Relaxed crystal structures

Cu6Ge5O14(CO4) (P1), relaxed in r2SCAN+U:
{"group": "P1", "cell": {"a": 8.653, "b": 8.945, "c": 8.858, "alpha": 112.3, "beta": 111.52, "gamma": 111}, "sites": [["Cu", "1a", 0.4568, 0.8479, 0.0369], ["Cu", "1a", 0.0392, 0.4452, 0.8346], ["Cu", "1a", 0.8629, 0.0361, 0.4617], ["Cu", "1a", 0.5478, 0.1551, 0.9706], ["Cu", "1a", 0.9584, 0.5309, 0.1437], ["Cu", "1a", 0.1787, 0.9625, 0.5465], ["C", "1a", 0.5927, 0.2974, 0.7252], ["Ge", "1a", 0.7261, 0.5778, 0.3393], ["Ge", "1a", 0.3414, 0.7125, 0.585], ["Ge", "1a", 0.4292, 0.685, 0.2809], ["Ge", "1a", 0.3271, 0.4158, 0.6959], ["Ge", "1a", 0.669, 0.2756, 0.4346], ["O", "1a", 0.477, 0.1423, 0.7277], ["O", "1a", 0.7315, 0.4301, 0.1471], ["O", "1a", 0.1366, 0.7081, 0.4361], ["O", "1a", 0.5755, 0.8825, 0.2848], ["O", "1a", 0.3084, 0.5613, 0.8801], ["O", "1a", 0.8857, 0.2797, 0.553], ["O", "1a", 0.4369, 0.8795, 0.8321], ["O", "1a", 0.7969, 0.3798, 0.848], ["O", "1a", 0.8924, 0.8275, 0.4483], ["O", "1a", 0.5313, 0.1175, 0.1734], ["O", "1a", 0.1739, 0.5846, 0.1155], ["O", "1a", 0.1452, 0.1676, 0.5752], ["O", "1a", 0.4721, 0.5018, 0.2101], ["O", "1a", 0.2769, 0.4791, 0.5265], ["O", "1a", 0.5184, 0.2128, 0.5224], ["O", "1a", 0.5674, 0.4529, 0.798], ["O", "1a", 0.7692, 0.5218, 0.5138], ["O", "1a", 0.5185, 0.7922, 0.5327]]}

Cu6Ge5O14(CO4) (P1), relaxed in r2SCANh:
{"group": "P1", "cell": {"a": 8.629, "b": 8.921, "c": 8.829, "alpha": 112.19, "beta": 111.5, "gamma": 111.12}, "sites": [["Cu", "1a", 0.4568, 0.8479, 0.0369], ["Cu", "1a", 0.0388, 0.4449, 0.8353], ["Cu", "1a", 0.8625, 0.0356, 0.4616], ["Cu", "1a", 0.5473, 0.1548, 0.9702], ["Cu", "1a", 0.9576, 0.5308, 0.143], ["Cu", "1a", 0.1779, 0.9626, 0.546], ["C", "1a", 0.592, 0.2975, 0.725], ["Ge", "1a", 0.7256, 0.5772, 0.3381], ["Ge", "1a", 0.3397, 0.7124, 0.5847], ["Ge", "1a", 0.4286, 0.6846, 0.2809], ["Ge", "1a", 0.3264, 0.4159, 0.6965], ["Ge", "1a", 0.6696, 0.2756, 0.435], ["O", "1a", 0.4761, 0.1427, 0.7277], ["O", "1a", 0.7305, 0.4294, 0.146], ["O", "1a", 0.1361, 0.7086, 0.435], ["O", "1a", 0.5753, 0.8813, 0.2839], ["O", "1a", 0.3078, 0.5615, 0.8801], ["O", "1a", 0.8849, 0.2786, 0.5543], ["O", "1a", 0.4337, 0.8789, 0.8311], ["O", "1a", 0.7966, 0.3806, 0.848], ["O", "1a", 0.8913, 0.8264, 0.4455], ["O", "1a", 0.5341, 0.1178, 0.1743], ["O", "1a", 0.1733, 0.5837, 0.1155], ["O", "1a", 0.1451, 0.1681, 0.5774], ["O", "1a", 0.4721, 0.5022, 0.2113], ["O", "1a", 0.2756, 0.4798, 0.5278], ["O", "1a", 0.5187, 0.2135, 0.5225], ["O", "1a", 0.5661, 0.4522, 0.7966], ["O", "1a", 0.7698, 0.521, 0.5123], ["O", "1a", 0.5167, 0.7912, 0.5321]]}

Cu5AuGe5BO18 (P1), relaxed in r2SCAN+U:
{"group": "P1", "cell": {"a": 8.789, "b": 8.936, "c": 8.919, "alpha": 111.92, "beta": 112, "gamma": 110.95}, "sites": [["Cu", "1a", 0.4568, 0.8479, 0.0369], ["Cu", "1a", 0.0397, 0.4485, 0.8357], ["Au", "1a", 0.8699, 0.0389, 0.464], ["Cu", "1a", 0.5511, 0.1461, 0.9579], ["Cu", "1a", 0.9644, 0.528, 0.1364], ["Cu", "1a", 0.1962, 0.963, 0.5484], ["B", "1a", 0.5994, 0.3004, 0.7228], ["Ge", "1a", 0.7288, 0.5689, 0.3191], ["Ge", "1a", 0.3374, 0.7005, 0.5804], ["Ge", "1a", 0.4303, 0.6774, 0.2823], ["Ge", "1a", 0.3406, 0.4276, 0.7129], ["Ge", "1a", 0.6624, 0.2759, 0.4246], ["O", "1a", 0.48, 0.13, 0.7202], ["O", "1a", 0.7371, 0.4222, 0.1348], ["O", "1a", 0.142, 0.7037, 0.4308], ["O", "1a", 0.5717, 0.8871, 0.2938], ["O", "1a", 0.3073, 0.5653, 0.8842], ["O", "1a", 0.8883, 0.2877, 0.5481], ["O", "1a", 0.441, 0.87, 0.8284], ["O", "1a", 0.8144, 0.389, 0.8516], ["O", "1a", 0.8995, 0.8176, 0.416], ["O", "1a", 0.5409, 0.1178, 0.1673], ["O", "1a", 0.1833, 0.5844, 0.118], ["O", "1a", 0.1639, 0.1781, 0.6136], ["O", "1a", 0.4837, 0.5065, 0.1985], ["O", "1a", 0.2595, 0.465, 0.5247], ["O", "1a", 0.5215, 0.2189, 0.5112], ["O", "1a", 0.5685, 0.4602, 0.804], ["O", "1a", 0.7758, 0.5236, 0.5003], ["O", "1a", 0.5147, 0.7659, 0.5276]]}

Cu6Ge5O14(SO4) (P1), relaxed in r2SCAN+U:
{"group": "P1", "cell": {"a": 9.039, "b": 9.069, "c": 9.192, "alpha": 111.79, "beta": 112.31, "gamma": 111.88}, "sites": [["Cu", "1a", 0.4568, 0.8479, 0.0369], ["Cu", "1a", 0.0399, 0.4288, 0.8481], ["Cu", "1a", 0.8326, 0.0252, 0.4517], ["Cu", "1a", 0.5934, 0.1705, 0.9948], ["Cu", "1a", 0.9714, 0.5299, 0.1707], ["Cu", "1a", 0.1508, 0.9729, 0.5351], ["S", "1a", 0.567, 0.3298, 0.6973], ["Ge", "1a", 0.7187, 0.5762, 0.3232], ["Ge", "1a", 0.3386, 0.738, 0.5935], ["Ge", "1a", 0.4123, 0.6671, 0.2786], ["Ge", "1a", 0.2632, 0.4194, 0.6632], ["Ge", "1a", 0.6841, 0.2833, 0.4238], ["O", "1a", 0.448, 0.1651, 0.696], ["O", "1a", 0.728, 0.4448, 0.1356], ["O", "1a", 0.149, 0.7489, 0.4613], ["O", "1a", 0.547, 0.8631, 0.2755], ["O", "1a", 0.3072, 0.5669, 0.88], ["O", "1a", 0.8663, 0.2715, 0.5639], ["O", "1a", 0.4726, 0.8928, 0.8464], ["O", "1a", 0.7789, 0.4427, 0.8402], ["O", "1a", 0.877, 0.83, 0.4405], ["O", "1a", 0.5343, 0.1123, 0.1748], ["O", "1a", 0.1552, 0.5378, 0.1174], ["O", "1a", 0.1095, 0.1675, 0.545], ["O", "1a", 0.4737, 0.5015, 0.2218], ["O", "1a", 0.2135, 0.4863, 0.5063], ["O", "1a", 0.5085, 0.2391, 0.4913], ["O", "1a", 0.5102, 0.4692, 0.7361], ["O", "1a", 0.787, 0.5249, 0.4957], ["O", "1a", 0.4975, 0.7823, 0.5245]]}

Cu5PdGe5O14(CO4) (P1), relaxed in r2SCAN+U:
{"group": "P1", "cell": {"a": 8.632, "b": 8.956, "c": 8.897, "alpha": 112.75, "beta": 110.7, "gamma": 111.33}, "sites": [["Cu", "1a", 0.4568, 0.8479, 0.0369], ["Pd", "1a", 0.0439, 0.4496, 0.8364], ["Cu", "1a", 0.8702, 0.0421, 0.4609], ["Cu", "1a", 0.5463, 0.1562, 0.9724], ["Cu", "1a", 0.9606, 0.5321, 0.1499], ["Cu", "1a", 0.1782, 0.9606, 0.5464], ["C", "1a", 0.5965, 0.2924, 0.7259], ["Ge", "1a", 0.7234, 0.5805, 0.3414], ["Ge", "1a", 0.3445, 0.716, 0.5886], ["Ge", "1a", 0.4365, 0.6973, 0.2898], ["Ge", "1a", 0.3368, 0.4156, 0.6927], ["Ge", "1a", 0.6732, 0.2779, 0.4341], ["O", "1a", 0.4752, 0.1419, 0.7301], ["O", "1a", 0.729, 0.4327, 0.1484], ["O", "1a", 0.1346, 0.7041, 0.4407], ["O", "1a", 0.5832, 0.8878, 0.2854], ["O", "1a", 0.3214, 0.5613, 0.8817], ["O", "1a", 0.895, 0.2866, 0.5398], ["O", "1a", 0.4339, 0.88, 0.8331], ["O", "1a", 0.7985, 0.3695, 0.8528], ["O", "1a", 0.8936, 0.8311, 0.4522], ["O", "1a", 0.5305, 0.1179, 0.174], ["O", "1a", 0.1839, 0.6064, 0.1311], ["O", "1a", 0.1503, 0.166, 0.5635], ["O", "1a", 0.4713, 0.5082, 0.216], ["O", "1a", 0.2933, 0.4859, 0.5312], ["O", "1a", 0.5302, 0.2044, 0.5265], ["O", "1a", 0.5764, 0.4522, 0.7944], ["O", "1a", 0.7606, 0.5221, 0.512], ["O", "1a", 0.523, 0.8067, 0.5394]]}

Cu6Ge5O14(BO3)F (P1), relaxed in r2SCAN+U:
{"group": "P1", "cell": {"a": 8.979, "b": 8.954, "c": 8.747, "alpha": 111.48, "beta": 109.87, "gamma": 112.49}, "sites": [["Cu", "1a", 0.4568, 0.8479, 0.0369], ["Cu", "1a", 0.0467, 0.4455, 0.8466], ["Cu", "1a", 0.8457, 0.0313, 0.4592], ["Cu", "1a", 0.5364, 0.1565, 0.9597], ["Cu", "1a", 0.9648, 0.5312, 0.1557], ["Cu", "1a", 0.1448, 0.9546, 0.5467], ["B", "1a", 0.4931, 0.2517, 0.6535], ["Ge", "1a", 0.7122, 0.5695, 0.3264], ["Ge", "1a", 0.3138, 0.7128, 0.5776], ["Ge", "1a", 0.4238, 0.6774, 0.2817], ["Ge", "1a", 0.2911, 0.4088, 0.6773], ["Ge", "1a", 0.6734, 0.2731, 0.4343], ["O", "1a", 0.4254, 0.1244, 0.7063], ["O", "1a", 0.7228, 0.4347, 0.1306], ["O", "1a", 0.1164, 0.7079, 0.4364], ["O", "1a", 0.57, 0.8719, 0.2788], ["O", "1a", 0.2974, 0.561, 0.8795], ["O", "1a", 0.8777, 0.2796, 0.5638], ["O", "1a", 0.4101, 0.8766, 0.8245], ["F", "1a", 0.8291, 0.388, 0.8723], ["O", "1a", 0.8711, 0.8206, 0.4392], ["O", "1a", 0.564, 0.1248, 0.1783], ["O", "1a", 0.1774, 0.5722, 0.1262], ["O", "1a", 0.1181, 0.1645, 0.5763], ["O", "1a", 0.471, 0.499, 0.2168], ["O", "1a", 0.229, 0.4716, 0.5089], ["O", "1a", 0.5087, 0.1829, 0.4951], ["O", "1a", 0.5061, 0.426, 0.7303], ["O", "1a", 0.7617, 0.5151, 0.5034], ["O", "1a", 0.4921, 0.7858, 0.5278]]}

Cu5ZnGe5O14(CO4) (P1), relaxed in r2SCAN+U:
{"group": "P1", "cell": {"a": 8.784, "b": 8.939, "c": 8.843, "alpha": 111.12, "beta": 112.36, "gamma": 111.57}, "sites": [["Cu", "1a", 0.4568, 0.8479, 0.0369], ["Zn", "1a", 0.0411, 0.4401, 0.8348], ["Cu", "1a", 0.8552, 0.0306, 0.4589], ["Cu", "1a", 0.5419, 0.1562, 0.9685], ["Cu", "1a", 0.9504, 0.5289, 0.1382], ["Cu", "1a", 0.1724, 0.9644, 0.5436], ["C", "1a", 0.5851, 0.2993, 0.7216], ["Ge", "1a", 0.7245, 0.5761, 0.3381], ["Ge", "1a", 0.333, 0.7146, 0.5828], ["Ge", "1a", 0.4249, 0.6789, 0.2835], ["Ge", "1a", 0.3213, 0.4165, 0.6922], ["Ge", "1a", 0.6624, 0.2706, 0.4324], ["O", "1a", 0.4689, 0.144, 0.7248], ["O", "1a", 0.7237, 0.432, 0.142], ["O", "1a", 0.132, 0.7124, 0.4307], ["O", "1a", 0.5672, 0.8762, 0.2837], ["O", "1a", 0.3154, 0.5642, 0.8824], ["O", "1a", 0.8742, 0.2699, 0.552], ["O", "1a", 0.4303, 0.8805, 0.8299], ["O", "1a", 0.7872, 0.3832, 0.8449], ["O", "1a", 0.8886, 0.8259, 0.4462], ["O", "1a", 0.5273, 0.1152, 0.1712], ["O", "1a", 0.1663, 0.5648, 0.1139], ["O", "1a", 0.1384, 0.1695, 0.5776], ["O", "1a", 0.4719, 0.5006, 0.2191], ["O", "1a", 0.2592, 0.4779, 0.5201], ["O", "1a", 0.5098, 0.212, 0.5168], ["O", "1a", 0.5584, 0.4524, 0.7871], ["O", "1a", 0.7756, 0.5189, 0.5135], ["O", "1a", 0.513, 0.7917, 0.5352]]}

Cu5GaGe5BO18 (P1), relaxed in r2SCAN+U:
{"group": "P1", "cell": {"a": 8.75, "b": 8.963, "c": 8.832, "alpha": 110.02, "beta": 112.84, "gamma": 112.07}, "sites": [["Cu", "1a", 0.4568, 0.8479, 0.0369], ["Ga", "1a", 0.0281, 0.441, 0.8387], ["Cu", "1a", 0.8551, 0.0232, 0.4622], ["Cu", "1a", 0.555, 0.1615, 0.9678], ["Cu", "1a", 0.9684, 0.5452, 0.1443], ["Cu", "1a", 0.1923, 0.9814, 0.5566], ["B", "1a", 0.5906, 0.3237, 0.7243], ["Ge", "1a", 0.7485, 0.5784, 0.3418], ["Ge", "1a", 0.3392, 0.7199, 0.5861], ["Ge", "1a", 0.4353, 0.6637, 0.2855], ["Ge", "1a", 0.3135, 0.4222, 0.6952], ["Ge", "1a", 0.6625, 0.2701, 0.4299], ["O", "1a", 0.4857, 0.1566, 0.7326], ["O", "1a", 0.7372, 0.4374, 0.1399], ["O", "1a", 0.151, 0.7311, 0.4317], ["O", "1a", 0.564, 0.8597, 0.2759], ["O", "1a", 0.2802, 0.5596, 0.8702], ["O", "1a", 0.8619, 0.2528, 0.5676], ["O", "1a", 0.4441, 0.8849, 0.8339], ["O", "1a", 0.8218, 0.4328, 0.8608], ["O", "1a", 0.9013, 0.8276, 0.4471], ["O", "1a", 0.5485, 0.1183, 0.175], ["O", "1a", 0.1692, 0.5314, 0.1093], ["O", "1a", 0.1417, 0.1775, 0.5957], ["O", "1a", 0.4904, 0.4942, 0.2285], ["O", "1a", 0.2351, 0.4787, 0.5194], ["O", "1a", 0.5106, 0.2382, 0.5115], ["O", "1a", 0.5547, 0.4754, 0.7969], ["O", "1a", 0.8144, 0.519, 0.5155], ["O", "1a", 0.5201, 0.7764, 0.5346]]}

AgCu5Ge5BO18 (P1), relaxed in r2SCAN+U:
{"group": "P1", "cell": {"a": 8.716, "b": 8.957, "c": 8.943, "alpha": 111.91, "beta": 111.47, "gamma": 111.39}, "sites": [["Cu", "1a", 0.4568, 0.8479, 0.0369], ["Ag", "1a", 0.0347, 0.4469, 0.8388], ["Cu", "1a", 0.8604, 0.038, 0.459], ["Cu", "1a", 0.5372, 0.1517, 0.9629], ["Cu", "1a", 0.9512, 0.5298, 0.1471], ["Cu", "1a", 0.1699, 0.9615, 0.5492], ["B", "1a", 0.5798, 0.2882, 0.7155], ["Ge", "1a", 0.7162, 0.5757, 0.3319], ["Ge", "1a", 0.3307, 0.7128, 0.5849], ["Ge", "1a", 0.4325, 0.695, 0.2925], ["Ge", "1a", 0.3288, 0.4169, 0.6943], ["Ge", "1a", 0.6567, 0.2704, 0.425], ["O", "1a", 0.4584, 0.1311, 0.7237], ["O", "1a", 0.7162, 0.4307, 0.1369], ["O", "1a", 0.1247, 0.7042, 0.4349], ["O", "1a", 0.5747, 0.8838, 0.2842], ["O", "1a", 0.3115, 0.5619, 0.8826], ["O", "1a", 0.8811, 0.2813, 0.5446], ["O", "1a", 0.4262, 0.875, 0.8299], ["O", "1a", 0.7985, 0.3666, 0.8575], ["O", "1a", 0.8832, 0.8262, 0.4429], ["O", "1a", 0.5371, 0.1167, 0.1697], ["O", "1a", 0.1781, 0.6027, 0.1326], ["O", "1a", 0.1416, 0.1713, 0.5813], ["O", "1a", 0.465, 0.5063, 0.2154], ["O", "1a", 0.2631, 0.4787, 0.5262], ["O", "1a", 0.5156, 0.2002, 0.5104], ["O", "1a", 0.5628, 0.4565, 0.7879], ["O", "1a", 0.7602, 0.5167, 0.5021], ["O", "1a", 0.5109, 0.7961, 0.5367]]}

Cu5AuGe5BO18 (P1), relaxed in r2SCANh:
{"group": "P1", "cell": {"a": 8.719, "b": 8.958, "c": 8.897, "alpha": 112.02, "beta": 111.43, "gamma": 111.45}, "sites": [["Cu", "1a", 0.4568, 0.8479, 0.0369], ["Cu", "1a", 0.0388, 0.4487, 0.8308], ["Cu", "1a", 0.8647, 0.0416, 0.4637], ["Cu", "1a", 0.5352, 0.1494, 0.9627], ["Au", "1a", 0.9546, 0.5303, 0.14], ["Cu", "1a", 0.1736, 0.9657, 0.555], ["B", "1a", 0.5797, 0.2902, 0.7168], ["Ge", "1a", 0.7193, 0.5808, 0.341], ["Ge", "1a", 0.3327, 0.7082, 0.5859], ["Ge", "1a", 0.433, 0.6952, 0.2878], ["Ge", "1a", 0.3296, 0.4194, 0.7014], ["Ge", "1a", 0.6642, 0.27, 0.4301], ["O", "1a", 0.4607, 0.1308, 0.7249], ["O", "1a", 0.7115, 0.4315, 0.1361], ["O", "1a", 0.1229, 0.7012, 0.4403], ["O", "1a", 0.5795, 0.8844, 0.2847], ["O", "1a", 0.305, 0.5628, 0.8798], ["O", "1a", 0.8846, 0.2819, 0.5522], ["O", "1a", 0.4244, 0.8738, 0.8283], ["O", "1a", 0.804, 0.3753, 0.8481], ["O", "1a", 0.8868, 0.8281, 0.4468], ["O", "1a", 0.5419, 0.1187, 0.172], ["O", "1a", 0.1828, 0.6063, 0.1173], ["O", "1a", 0.1442, 0.1724, 0.5852], ["O", "1a", 0.4684, 0.5083, 0.2194], ["O", "1a", 0.269, 0.4774, 0.5278], ["O", "1a", 0.5164, 0.2037, 0.5112], ["O", "1a", 0.5614, 0.4558, 0.7935], ["O", "1a", 0.7655, 0.5163, 0.5048], ["O", "1a", 0.503, 0.7938, 0.5298]]}

Cu6Ge5O14(CO4) (P-1), relaxed in r2SCAN+U:
{"group": "P-1", "cell": {"a": 9.99, "b": 9.829, "c": 9.945, "alpha": 96.53, "beta": 93.46, "gamma": 94.61}, "sites": [["Cu", "2i", 0.9669, 0.569, 0.3767], ["Cu", "2i", 0.3771, 0.9696, 0.5763], ["Cu", "2i", 0.5748, 0.3803, 0.9665], ["Cu", "2i", 0.4583, 0.0712, 0.8879], ["Cu", "2i", 0.8856, 0.4603, 0.0705], ["Cu", "2i", 0.0758, 0.8831, 0.4516], ["C", "2i", 0.9711, 0.254, 0.8334], ["Ge", "2i", 0.8574, 0.958, 0.2258], ["Ge", "2i", 0.2246, 0.8483, -0.0053], ["Ge", "2i", 0.4789, 0.7343, 0.3364], ["Ge", "2i", 0.3419, 0.4862, 0.7354], ["Ge", "2i", 0.7356, 0.3431, 0.4842], ["O", "2i", 0.9512, 0.2728, 0.6962], ["O", "2i", 0.6841, 0.9423, 0.2538], ["O", "2i", 0.264, 0.679, 0.9469], ["O", "2i", 0.3738, 0.9583, 0.0124], ["O", "2i", 0.9749, 0.3801, 0.9155], ["O", "2i", 0.9474, 0.992, 0.3828], ["O", "2i", 0.9055, 0.8022, 0.1392], ["O", "2i", 0.1147, 0.9058, 0.8729], ["O", "2i", 0.8635, 0.159, 0.8559], ["O", "2i", 0.4507, 0.77, 0.1694], ["O", "2i", 0.1717, 0.4646, 0.7631], ["O", "2i", 0.7678, 0.1703, 0.4586], ["O", "2i", 0.887, 0.4432, 0.4922], ["O", "2i", 0.4844, 0.8888, 0.4385], ["O", "2i", 0.4449, 0.4894, 0.883], ["O", "2i", 0.3716, 0.3396, 0.6276], ["O", "2i", 0.6245, 0.3678, 0.3471], ["O", "2i", 0.3434, 0.6192, 0.3652]]}
